Relaxed structures from a DFT study of octafluorocyclobutane adsorbed on Mo(110), with half a layer of O in threefold hollows (2×1)

They can include metastable forms and reference structures, such as a clean host or a free molecule. Learned potentials proposed many of the starting structures, and made any amorphous part.

A slab (C4F8Mo64O8), relaxed in r2SCAN+rVV10 with the first 32 atoms held:
84
Lattice="10.8912 0 0 -3.6304 10.2683 0 0 0 29" pbc="T T F"
Mo 0.908 1.284 5
Mo 3.63 1.284 5
Mo 6.353 1.284 5
Mo 9.076 1.284 5
Mo 0 3.851 5
Mo 2.723 3.851 5
Mo 5.446 3.851 5
Mo 8.168 3.851 5
Mo -0.908 6.418 5
Mo 1.815 6.418 5
Mo 4.538 6.418 5
Mo 7.261 6.418 5
Mo -1.815 8.985 5
Mo 0.908 8.985 5
Mo 3.63 8.985 5
Mo 6.353 8.985 5
Mo 0 0 7.223
Mo 2.723 0 7.223
Mo 5.446 0 7.223
Mo 8.168 0 7.223
Mo -0.908 2.567 7.223
Mo 1.815 2.567 7.223
Mo 4.538 2.567 7.223
Mo 7.261 2.567 7.223
Mo -1.815 5.134 7.223
Mo 0.908 5.134 7.223
Mo 3.63 5.134 7.223
Mo 6.353 5.134 7.223
Mo -2.723 7.701 7.223
Mo 0 7.701 7.223
Mo 2.723 7.701 7.223
Mo 5.446 7.701 7.223
Mo 3.612 1.296 9.429
Mo 9.057 1.299 9.431
Mo 2.704 3.864 9.429
Mo 8.149 3.865 9.432
Mo 1.797 6.432 9.431
Mo 7.242 6.432 9.431
Mo 0.889 8.999 9.43
Mo 6.335 9 9.43
Mo 0.903 1.291 9.484
Mo 6.347 1.292 9.485
Mo -0.006 3.858 9.485
Mo 5.44 3.859 9.484
Mo -0.913 6.425 9.485
Mo 4.532 6.424 9.487
Mo -1.821 8.992 9.485
Mo 3.624 8.992 9.484
Mo 5.337 0.079 11.632
Mo 10.782 0.08 11.63
Mo 4.429 2.642 11.625
Mo 9.873 2.648 11.633
Mo 3.516 5.206 11.632
Mo 8.963 5.215 11.634
Mo 2.612 7.78 11.631
Mo 8.058 7.781 11.632
Mo 1.833 2.534 11.694
Mo 7.279 2.54 11.7
Mo 0.924 5.103 11.695
Mo 6.37 5.105 11.701
Mo 0.019 7.671 11.699
Mo 5.466 7.674 11.697
Mo -0.888 10.237 11.699
Mo 4.558 10.243 11.696
O 1.304 0.914 12.81
O 6.748 0.915 12.812
O 0.4 3.482 12.81
O 5.836 3.479 12.811
O -0.509 6.047 12.811
O 4.932 6.056 12.815
O -1.42 8.615 12.812
O 4.029 8.625 12.804
F 3.335 4.377 14.564
F 2.607 6.931 14.83
F 4.674 7.391 15.43
F 5.234 4.761 15.603
C 3.933 5.044 15.567
C 3.637 6.587 15.626
F 2.007 4.336 16.845
C 3.23 4.868 16.961
C 3.185 6.429 17.123
F 1.996 6.945 17.426
F 3.934 4.21 17.88
F 4.116 6.874 17.976

A slab (C4F8Mo64O8), relaxed in r2SCAN+rVV10 with the first 32 atoms held:
84
Lattice="10.8912 0 0 -3.6304 10.2683 0 0 0 29" pbc="T T F"
Mo 0.908 1.284 5
Mo 3.63 1.284 5
Mo 6.353 1.284 5
Mo 9.076 1.284 5
Mo 0 3.851 5
Mo 2.723 3.851 5
Mo 5.446 3.851 5
Mo 8.168 3.851 5
Mo -0.908 6.418 5
Mo 1.815 6.418 5
Mo 4.538 6.418 5
Mo 7.261 6.418 5
Mo -1.815 8.985 5
Mo 0.908 8.985 5
Mo 3.63 8.985 5
Mo 6.353 8.985 5
Mo 0 0 7.223
Mo 2.723 0 7.223
Mo 5.446 0 7.223
Mo 8.168 0 7.223
Mo -0.908 2.567 7.223
Mo 1.815 2.567 7.223
Mo 4.538 2.567 7.223
Mo 7.261 2.567 7.223
Mo -1.815 5.134 7.223
Mo 0.908 5.134 7.223
Mo 3.63 5.134 7.223
Mo 6.353 5.134 7.223
Mo -2.723 7.701 7.223
Mo 0 7.701 7.223
Mo 2.723 7.701 7.223
Mo 5.446 7.701 7.223
Mo 3.611 1.298 9.43
Mo 9.057 1.297 9.431
Mo 2.704 3.865 9.431
Mo 8.15 3.866 9.43
Mo 1.796 6.431 9.43
Mo 7.241 6.433 9.431
Mo 0.889 8.998 9.43
Mo 6.334 8.999 9.431
Mo 0.901 1.292 9.485
Mo 6.346 1.291 9.482
Mo -0.006 3.858 9.485
Mo 5.439 3.859 9.485
Mo -0.913 6.426 9.485
Mo 4.532 6.427 9.486
Mo -1.821 8.993 9.485
Mo 3.625 8.994 9.484
Mo 5.328 0.074 11.628
Mo 10.779 0.081 11.634
Mo 4.427 2.647 11.631
Mo 9.875 2.648 11.632
Mo 3.521 5.214 11.633
Mo 8.967 5.215 11.632
Mo 2.613 7.778 11.629
Mo 8.059 7.781 11.634
Mo 1.834 2.537 11.701
Mo 7.281 2.542 11.693
Mo 0.927 5.104 11.7
Mo 6.372 5.108 11.698
Mo 0.018 7.67 11.697
Mo 5.463 7.675 11.701
Mo -0.893 10.238 11.695
Mo 4.555 10.24 11.697
O 1.304 0.914 12.813
O 6.748 0.922 12.803
O 0.396 3.482 12.812
O 5.843 3.487 12.806
O -0.512 6.049 12.811
O 4.933 6.051 12.811
O -1.416 8.617 12.812
O 4.02 8.618 12.811
F 1.59 9.812 14.727
F 4.671 1.65 15.006
F 7.294 2.223 15.25
F 7.775 0.088 15.419
C 5.412 0.638 15.477
C 6.907 1.05 15.751
C 5.203 0.41 17.018
C 6.6 1.069 17.294
F 1.555 9.377 17.334
F 4.154 1.029 17.553
F 6.484 2.316 17.768
F 7.432 0.361 18.055

A slab (C4F8Mo64O8), relaxed in r2SCAN+rVV10 with the first 32 atoms held:
84
Lattice="10.8912 0 0 -3.6304 10.2683 0 0 0 29" pbc="T T F"
Mo 0.908 1.284 5
Mo 3.63 1.284 5
Mo 6.353 1.284 5
Mo 9.076 1.284 5
Mo 0 3.851 5
Mo 2.723 3.851 5
Mo 5.446 3.851 5
Mo 8.168 3.851 5
Mo -0.908 6.418 5
Mo 1.815 6.418 5
Mo 4.538 6.418 5
Mo 7.261 6.418 5
Mo -1.815 8.985 5
Mo 0.908 8.985 5
Mo 3.63 8.985 5
Mo 6.353 8.985 5
Mo 0 0 7.223
Mo 2.723 0 7.223
Mo 5.446 0 7.223
Mo 8.168 0 7.223
Mo -0.908 2.567 7.223
Mo 1.815 2.567 7.223
Mo 4.538 2.567 7.223
Mo 7.261 2.567 7.223
Mo -1.815 5.134 7.223
Mo 0.908 5.134 7.223
Mo 3.63 5.134 7.223
Mo 6.353 5.134 7.223
Mo -2.723 7.701 7.223
Mo 0 7.701 7.223
Mo 2.723 7.701 7.223
Mo 5.446 7.701 7.223
Mo 3.612 1.298 9.431
Mo 9.057 1.298 9.431
Mo 2.704 3.864 9.431
Mo 8.15 3.866 9.43
Mo 1.797 6.431 9.43
Mo 7.242 6.433 9.43
Mo 0.888 8.999 9.43
Mo 6.334 8.999 9.431
Mo 0.902 1.291 9.485
Mo 6.347 1.29 9.486
Mo -0.005 3.858 9.485
Mo 5.44 3.858 9.484
Mo -0.913 6.425 9.485
Mo 4.533 6.425 9.484
Mo -1.821 8.992 9.485
Mo 3.625 8.993 9.484
Mo 5.332 0.073 11.631
Mo 10.78 0.081 11.633
Mo 4.427 2.646 11.632
Mo 9.874 2.647 11.632
Mo 3.522 5.213 11.632
Mo 8.967 5.214 11.63
Mo 2.613 7.777 11.626
Mo 8.059 7.782 11.632
Mo 1.834 2.537 11.7
Mo 7.281 2.541 11.697
Mo 0.928 5.103 11.699
Mo 6.373 5.109 11.696
Mo 0.018 7.67 11.696
Mo 5.464 7.674 11.699
Mo -0.89 10.238 11.697
Mo 4.555 10.24 11.7
O 1.304 0.913 12.811
O 6.749 0.921 12.813
O 0.395 3.481 12.811
O 5.843 3.491 12.804
O -0.511 6.048 12.81
O 4.933 6.05 12.811
O -1.416 8.616 12.811
O 4.023 8.613 12.808
F 1.708 9.494 14.674
F 4.588 1.772 14.909
F 6.674 2.294 15.376
F 3.687 9.957 15.515
C 5.67 1.467 15.646
C 2.379 10.201 15.597
F 0.627 9.427 17.078
C 1.818 10.038 17.056
C 5.324 1.33 17.174
F 4.123 1.784 17.532
F 2.648 9.462 17.924
F 6.271 1.861 17.956

A slab (C4F8Mo64O8), relaxed in r2SCAN+rVV10 with the first 32 atoms held:
84
Lattice="10.8912 0 0 -3.6304 10.2683 0 0 0 29" pbc="T T F"
Mo 0.908 1.284 5
Mo 3.63 1.284 5
Mo 6.353 1.284 5
Mo 9.076 1.284 5
Mo 0 3.851 5
Mo 2.723 3.851 5
Mo 5.446 3.851 5
Mo 8.168 3.851 5
Mo -0.908 6.418 5
Mo 1.815 6.418 5
Mo 4.538 6.418 5
Mo 7.261 6.418 5
Mo -1.815 8.985 5
Mo 0.908 8.985 5
Mo 3.63 8.985 5
Mo 6.353 8.985 5
Mo 0 0 7.223
Mo 2.723 0 7.223
Mo 5.446 0 7.223
Mo 8.168 0 7.223
Mo -0.908 2.567 7.223
Mo 1.815 2.567 7.223
Mo 4.538 2.567 7.223
Mo 7.261 2.567 7.223
Mo -1.815 5.134 7.223
Mo 0.908 5.134 7.223
Mo 3.63 5.134 7.223
Mo 6.353 5.134 7.223
Mo -2.723 7.701 7.223
Mo 0 7.701 7.223
Mo 2.723 7.701 7.223
Mo 5.446 7.701 7.223
Mo 3.612 1.298 9.431
Mo 9.056 1.297 9.43
Mo 2.704 3.865 9.43
Mo 8.149 3.865 9.43
Mo 1.797 6.433 9.43
Mo 7.242 6.431 9.431
Mo 0.888 9 9.431
Mo 6.334 8.998 9.43
Mo 0.903 1.291 9.484
Mo 6.347 1.291 9.485
Mo -0.006 3.858 9.483
Mo 5.44 3.858 9.485
Mo -0.914 6.425 9.484
Mo 4.532 6.425 9.485
Mo -1.821 8.992 9.484
Mo 3.625 8.992 9.485
Mo 5.336 0.081 11.632
Mo 10.781 0.077 11.63
Mo 4.428 2.648 11.632
Mo 9.868 2.642 11.626
Mo 3.522 5.215 11.631
Mo 8.966 5.213 11.633
Mo 2.614 7.783 11.631
Mo 8.059 7.781 11.632
Mo 1.835 2.538 11.696
Mo 7.278 2.537 11.699
Mo 0.928 5.111 11.694
Mo 6.373 5.104 11.7
Mo 0.019 7.674 11.698
Mo 5.465 7.672 11.7
Mo -0.889 10.24 11.699
Mo 4.556 10.238 11.699
O 1.3 0.914 12.807
O 6.75 0.915 12.812
O 0.395 3.486 12.799
O 5.841 3.482 12.812
O 4.933 6.049 12.812
O -0.512 6.053 12.807
O -1.42 8.617 12.811
O 4.026 8.616 12.811
F -0.721 2.108 14.951
F 1.285 4.897 15.054
F 1.876 2.792 15.235
F -1.319 4.208 15.158
C -0.487 3.255 15.594
C 1.016 3.731 15.646
C -0.488 3.126 17.161
C 0.922 3.814 17.214
F -0.447 1.85 17.562
F 0.856 5.077 17.651
F 9.423 3.775 17.787
F 1.862 3.144 17.878

A slab (C4F8Mo64O8), relaxed in rev-vdW-DF2 with the first 32 atoms held:
84
Lattice="10.9054 0 0 -3.6351 10.2817 0 0 0 29.0377" pbc="T T F"
Mo 0.909 1.286 5.007
Mo 3.635 1.286 5.007
Mo 6.361 1.286 5.007
Mo 9.088 1.286 5.007
Mo 0 3.856 5.007
Mo 2.727 3.856 5.007
Mo 5.453 3.856 5.007
Mo 8.179 3.856 5.007
Mo -0.909 6.426 5.007
Mo 1.817 6.426 5.007
Mo 4.544 6.426 5.007
Mo 7.27 6.426 5.007
Mo -1.817 8.997 5.007
Mo 0.909 8.997 5.007
Mo 3.635 8.997 5.007
Mo 6.361 8.997 5.007
Mo 0 0 7.232
Mo 2.727 0 7.232
Mo 5.453 0 7.232
Mo 8.179 0 7.232
Mo -0.909 2.57 7.232
Mo 1.817 2.57 7.232
Mo 4.544 2.57 7.232
Mo 7.27 2.57 7.232
Mo -1.817 5.141 7.232
Mo 0.909 5.141 7.232
Mo 3.635 5.141 7.232
Mo 6.361 5.141 7.232
Mo -2.727 7.711 7.232
Mo 0 7.711 7.232
Mo 2.727 7.711 7.232
Mo 5.453 7.711 7.232
Mo 3.615 1.299 9.44
Mo 9.067 1.302 9.442
Mo 2.706 3.87 9.44
Mo 8.158 3.871 9.442
Mo 1.797 6.441 9.441
Mo 7.25 6.441 9.442
Mo 0.888 9.012 9.441
Mo 6.341 9.013 9.441
Mo 0.902 1.293 9.496
Mo 6.354 1.294 9.497
Mo -0.007 3.864 9.497
Mo 5.445 3.865 9.496
Mo -0.916 6.434 9.497
Mo 4.537 6.434 9.497
Mo -1.825 9.004 9.497
Mo 3.628 9.005 9.496
Mo 5.34 0.087 11.647
Mo 10.792 0.087 11.646
Mo 4.431 2.654 11.642
Mo 9.883 2.659 11.647
Mo 3.519 5.224 11.643
Mo 8.972 5.229 11.648
Mo 2.612 7.798 11.645
Mo 8.065 7.799 11.647
Mo 1.828 2.547 11.706
Mo 7.28 2.551 11.709
Mo 0.917 5.119 11.706
Mo 6.37 5.12 11.71
Mo 0.01 7.689 11.708
Mo 5.463 7.691 11.708
Mo -0.897 10.259 11.708
Mo 4.555 10.263 11.707
O 1.309 0.92 12.834
O 6.761 0.921 12.835
O 0.403 3.491 12.834
O 5.849 3.489 12.835
O -0.508 6.061 12.835
O 4.942 6.065 12.838
O -1.418 8.631 12.835
O 4.037 8.638 12.83
F 3.286 4.364 14.746
F 2.569 6.942 15.001
F 4.652 7.391 15.598
F 5.204 4.747 15.778
C 3.892 5.035 15.75
C 3.602 6.589 15.803
F 1.965 4.327 17.059
C 3.196 4.868 17.159
C 3.15 6.44 17.311
F 1.95 6.96 17.613
F 3.915 4.215 18.085
F 4.084 6.898 18.169

A slab (C4F8Mo64O8), relaxed in vdW-DF2 with the first 32 atoms held:
84
Lattice="11.1831 0 0 -3.7277 10.5435 0 0 0 29.7772" pbc="T T F"
Mo 0.932 1.318 5.134
Mo 3.727 1.318 5.134
Mo 6.523 1.318 5.134
Mo 9.319 1.318 5.134
Mo 0 3.954 5.134
Mo 2.796 3.954 5.134
Mo 5.592 3.954 5.134
Mo 8.387 3.954 5.134
Mo -0.932 6.59 5.134
Mo 1.864 6.59 5.134
Mo 4.66 6.59 5.134
Mo 7.456 6.59 5.134
Mo -1.864 9.226 5.134
Mo 0.932 9.226 5.134
Mo 3.727 9.226 5.134
Mo 6.523 9.226 5.134
Mo 0 0 7.417
Mo 2.796 0 7.417
Mo 5.592 0 7.417
Mo 8.387 0 7.417
Mo -0.932 2.636 7.417
Mo 1.864 2.636 7.417
Mo 4.66 2.636 7.417
Mo 7.456 2.636 7.417
Mo -1.864 5.272 7.417
Mo 0.932 5.272 7.417
Mo 3.727 5.272 7.417
Mo 6.523 5.272 7.417
Mo -2.796 7.907 7.417
Mo 0 7.907 7.417
Mo 2.796 7.907 7.417
Mo 5.592 7.907 7.417
Mo 0.929 1.326 9.74
Mo 3.707 1.333 9.682
Mo 6.52 1.326 9.74
Mo 9.298 1.335 9.683
Mo -0.003 3.962 9.74
Mo 2.775 3.97 9.681
Mo 5.588 3.962 9.739
Mo 8.366 3.97 9.684
Mo -0.935 6.598 9.74
Mo 1.843 6.607 9.681
Mo 4.656 6.597 9.74
Mo 7.434 6.606 9.684
Mo -1.867 9.233 9.74
Mo 0.911 9.242 9.682
Mo 3.724 9.233 9.739
Mo 6.503 9.242 9.683
Mo 5.461 0.086 11.946
Mo 11.052 0.086 11.945
Mo 4.529 2.718 11.941
Mo 10.12 2.722 11.946
Mo 3.594 5.354 11.938
Mo 9.186 5.358 11.947
Mo 2.663 7.994 11.943
Mo 8.256 7.993 11.947
Mo 1.896 2.597 12.011
Mo 7.487 2.6 12.014
Mo 0.963 5.233 12.01
Mo 6.554 5.235 12.015
Mo 0.032 7.869 12.013
Mo 5.624 7.871 12.013
Mo -0.899 10.505 12.013
Mo 4.693 10.508 12.012
O 1.341 0.929 13.131
O 6.931 0.93 13.133
O 0.411 3.566 13.131
O 5.997 3.563 13.132
O -0.522 6.2 13.132
O 5.065 6.203 13.136
O -1.456 8.836 13.132
O 4.137 8.842 13.127
F 3.525 4.449 15.16
F 2.747 7.036 15.334
F 4.836 7.582 15.92
F 5.516 4.945 16.048
C 4.179 5.181 16.115
C 3.809 6.729 16.147
F 2.406 4.322 17.598
C 3.583 5.013 17.58
C 3.378 6.587 17.673
F 2.112 6.99 17.956
F 4.441 4.486 18.494
F 4.258 7.188 18.527
